Relaxed surfaces of UReB4 (P2/m)

Miller indices refer to the conventional cell with roughly a = 6.0 Å, b = 3.7 Å, c = 8.5 Å, beta = 91.4°. A slab's termination, or an adsorbate's site, needn't be the most stable one. Unless it was free, the lattice is the bulk crystal's, which may come from another functional.

A (31-1) slab (72 B, 18 Re and 18 U atoms, net moment 2 μB), relaxed in r2SCAN with the first 39 atoms held:
108
Lattice="9.2234 0 0 4.2923 11.7252 0 0 0 25.5307" pbc="T T F"
U 3.851 1.651 10.955
U 8.104 4.255 11.143
B 3.831 4.166 11.279
B 7.685 6.918 11.377
B 1.444 0.881 11.518
B 10.521 5.558 11.482
B 9.085 1.713 11.584
B 5.477 3.55 11.629
Re 1.615 3.238 11.737
Re 5.275 6.074 11.813
Re 8.936 8.91 11.89
B 5.074 8.598 11.998
B 10.689 10.434 12.043
B 9.253 6.589 12.144
B 9.107 11.267 12.109
B 2.866 5.23 12.25
B 6.72 7.981 12.348
U 11.67 7.893 12.484
U 6.7 10.497 12.672
U 6.661 1.377 12.859
B 2.387 1.288 12.995
B 6.241 4.04 13.094
B 9.077 2.68 13.199
B 4.292 9.727 13.235
B 4.033 0.671 13.345
B 11.934 10.56 13.3
Re 0.171 0.36 13.453
Re 3.832 3.195 13.53
Re 7.492 6.031 13.606
B 3.63 5.719 13.714
B 9.245 7.556 13.759
B 7.663 8.389 13.825
B 7.809 3.711 13.861
B 1.422 2.351 13.966
B 5.276 5.103 14.064
U 10.226 5.014 14.2
U 5.256 7.619 14.388
U 9.509 10.223 14.575
B 5.236 10.135 14.711
U 10.946 10.043 7.775
B 6.185 0.794 8.035
B 6.778 9.768 8.042
B 4.211 6.961 8.311
B 11.95 7.701 8.298
B 8.308 9.354 8.304
B 4.151 11.236 8.258
Re 4.639 9.131 8.467
Re 3.818 0.136 8.605
Re 7.501 3.025 8.622
B 5.84 11.097 8.558
B 7.812 0.613 8.688
B 3.613 2.421 8.663
B 5.286 1.97 8.82
B 9.173 4.434 8.807
B 7.72 5.209 8.752
U 5.22 4.577 8.901
U 1.021 1.943 9.042
B 5.432 7.116 9.437
U 9.531 7.128 9.361
B 9.134 9.787 9.695
B 2.888 3.741 9.787
B 10.551 4.609 9.849
B 6.93 6.399 9.839
B 11.972 8.485 9.854
Re 3.078 6.124 10.023
Re 6.102 0.082 10.233
Re 6.733 8.835 10.152
B 7.809 1.561 10.341
B 6.507 11.476 10.294
B 6.219 2.435 10.371
B 4.378 8.084 10.534
B 10.694 9.492 10.464
B 8.143 10.854 10.652
U 13.133 10.744 10.786
B 4.746 1.144 14.816
B 11.944 11.509 14.894
B 2.882 6.838 14.972
B 10.525 7.702 15.007
Re 12.237 9.193 15.121
B 6.893 9.515 15.052
Re 2.358 0.457 15.22
Re 6.003 3.129 15.342
B 6.358 0.771 15.5
B 2.178 2.846 15.494
B 7.779 4.65 15.49
B 6.223 5.528 15.553
B 4.288 11.218 15.693
B 3.784 2.203 15.807
U 8.75 2.127 15.921
U 8.085 7.33 16.3
U 3.897 4.731 16.406
B 9.159 4.834 16.525
B 3.822 7.302 16.535
B 10.599 4.001 16.654
Re 10.824 6.252 16.737
B 5.495 6.859 16.689
B 10.521 8.645 16.673
Re 5.285 9.119 16.749
B 7.575 9.914 16.721
Re 4.489 0.158 16.894
B 6.322 1.614 17.028
B 0.849 0.064 17.08
B 9.241 9.735 17.096
B 4.798 2.422 17.219
B 12.145 8.479 17.32
B 6.677 11.204 17.363
U 11.649 10.977 17.56
U 2.374 1.977 18.003

A (113) slab (72 B, 18 Re and 18 U atoms), relaxed in r2SCAN with the first 39 atoms held:
108
Lattice="7.0269 0 0 -1.2911 12.5975 0 0 0 27.8039" pbc="T T F"
B 4.003 7.65 11.607
B 5.287 6.505 11.706
Re 3.094 5.242 11.904
B 0.9 3.98 12.101
B 2.184 2.835 12.2
B 4.202 0.774 12.646
U -0.108 1.458 12.613
B 1.562 8.745 12.607
B 5.489 11.292 12.605
Re 3.706 9.758 12.73
B 2.818 7.482 12.862
B 5.264 5.311 13.042
U 0.528 6.397 12.952
Re 4.376 3.036 13.174
B 2.593 1.501 13.299
B 6.52 4.048 13.297
U 1.163 11.335 13.291
B 3.88 12.019 13.259
B 5.898 9.958 13.704
B 0.155 8.814 13.803
Re 4.989 7.551 14.001
B 2.795 6.288 14.198
B 4.079 5.143 14.297
B 1.648 1.003 14.702
B 6.097 3.082 14.743
U 1.787 3.766 14.71
B 3.457 11.053 14.704
Re 5.601 12.066 14.827
U 2.423 8.705 15.049
B 4.713 9.79 14.959
B 0.132 7.619 15.139
Re 6.271 5.344 15.271
U 4.349 1.046 15.388
B 0.04 1.73 15.355
B 4.488 3.809 15.396
B 1.388 6.356 15.394
B 0.766 12.266 15.801
B 2.05 11.122 15.9
Re -0.143 9.859 16.097
B 4.276 10.932 8.141
B 2.961 11.976 8.089
Re 6.103 0.464 8.24
U 3.637 1.917 8.395
U 1.858 9.4 8.43
B 4.944 4.168 8.526
B 1.61 6.68 8.506
B 6.101 2.843 8.597
Re -0.044 5.028 8.734
B -0.808 8.867 8.661
B 1.451 0.654 8.899
B 0.072 7.398 9.033
Re -0.697 11.04 9.006
B 1.443 12.063 9.007
U 4.327 6.717 9.065
B 4.615 9.476 9.065
B 2.12 5.313 9.437
B 3.455 4.251 9.608
Re 0.984 2.792 9.832
B 5.957 1.679 10.044
B 0.308 0.576 10.183
B -0.339 6.428 10.499
B 3.595 8.992 10.49
B 1.065 11.091 10.524
U 3.765 11.754 10.583
Re 1.823 7.451 10.668
B 0.955 5.181 10.77
B 3.316 2.977 10.856
U 5.644 4.089 10.873
Re 2.5 0.743 11.038
B 2.003 9.718 11.14
B 4.577 1.759 11.171
U -0.74 9.04 11.217
B -0.558 11.773 11.202
B 4.7 8.586 16.307
B 5.979 7.444 16.404
B 3.524 3.296 16.79
U 3.698 6.039 16.809
B 6.663 0.758 16.864
Re 1.739 1.764 16.933
B 0.954 5.38 16.857
U 4.338 11.006 17.106
B -0.38 12.148 17.141
B 2.002 9.915 17.227
Re 1.139 7.646 17.327
U 6.208 3.347 17.44
B 1.911 4.004 17.46
B -0.628 6.128 17.513
B 3.292 8.664 17.492
B 3.97 1.968 17.928
B 5.285 0.84 18.012
Re 1.898 12.329 18.226
B -0.474 10.925 18.442
B 0.84 9.823 18.58
Re 3.706 4.091 18.946
U 5.658 8.413 18.932
B 1.574 3.06 18.97
B 5.371 5.669 18.975
B 2.887 7.721 18.968
B 2.739 1.798 19.051
Re 3.013 10.086 19.252
B 3.824 12.186 19.299
B 3.765 6.252 19.358
B 1.33 8.426 19.485
B 5.02 10.985 19.52
U 0.471 0.713 19.571
U 1.13 5.742 19.571
B 0.126 3.371 19.771
B 5.849 4.243 19.788
